Relaxed crystal structures

Y5Ru2Sb (I4/mcm), relaxed in r2SCAN:
{"group": "I4/mcm", "cell": {"a": 7.713, "c": 13.535}, "sites": [["Y", "4c", 0, 0, 0], ["Y", "16l", 0.1576, 0.6576, 0.1348], ["Ru", "8h", 0.3614, 0.8614, 0], ["Sb", "4a", 0, 0, 0.25]]}

Sc6RuSb2 (P-62m), relaxed in r2SCAN:
{"group": "P-62m", "cell": {"a": 7.653, "c": 3.955}, "sites": [["Sc", "3f", 0.2359, 0, 0], ["Sc", "3g", 0.6074, 0, 0.5], ["Ru", "1b", 0, 0, 0.5], ["Sb", "2c", "1/3", "2/3", 0]]}

Th6RuSb2 (P-62m), relaxed in r2SCAN:
{"group": "P-62m", "cell": {"a": 8.713, "c": 3.962}, "sites": [["Th", "3f", 0.2427, 0, 0], ["Th", "3g", 0.5838, 0, 0.5], ["Ru", "1b", 0, 0, 0.5], ["Sb", "2c", "1/3", "2/3", 0]]}

Ti5RuSb2 (I4/mcm), relaxed in r2SCAN:
{"group": "I4/mcm", "cell": {"a": 10.413, "c": 5.308}, "sites": [["Ti", "4b", 0, 0.5, 0.25], ["Ti", "16k", 0.0713, 0.2068, 0], ["Ru", "4a", 0, 0, 0.25], ["Sb", "8h", 0.1632, 0.6632, 0]]}
